Relaxed surfaces of AgNbN2 (R-3m)

Miller indices refer to the conventional cell with roughly a = 3.1 Å, c = 18.9 Å. A slab's termination, or an adsorbate's site, needn't be the most stable one. Unless it was free, the lattice is the bulk crystal's, which may come from another functional.

A (01-12) slab (6 Ag, 12 N and 6 Nb atoms), relaxed in r2SCAN with the first 8 atoms held:
24
Lattice="3.1434 0 0 0 6.5442 0 0 0 29.0177" pbc="T T F"
N 0 1.514 12.621
Nb 1.572 0.252 13.201
Ag 0 3.524 13.201
N 0 5.534 13.781
N 1.572 0.76 15.236
Ag 1.572 2.769 15.817
Nb 0 6.042 15.817
N 1.572 4.779 16.397
N 0 3.094 7.485
Nb 1.572 2.135 8.146
Ag 0 5.099 8.082
N 0 0.603 8.507
N 1.572 2.272 10.077
Nb 0 0.801 10.491
Ag 1.572 4.243 10.657
N 1.572 6.253 11.15
N 0 0.041 17.868
Ag 0 2.051 18.361
Nb 1.572 5.493 18.526
N 0 4.022 18.941
N 1.572 5.691 20.51
Ag 1.572 1.194 20.936
Nb 0 4.159 20.872
N 1.572 3.2 21.533
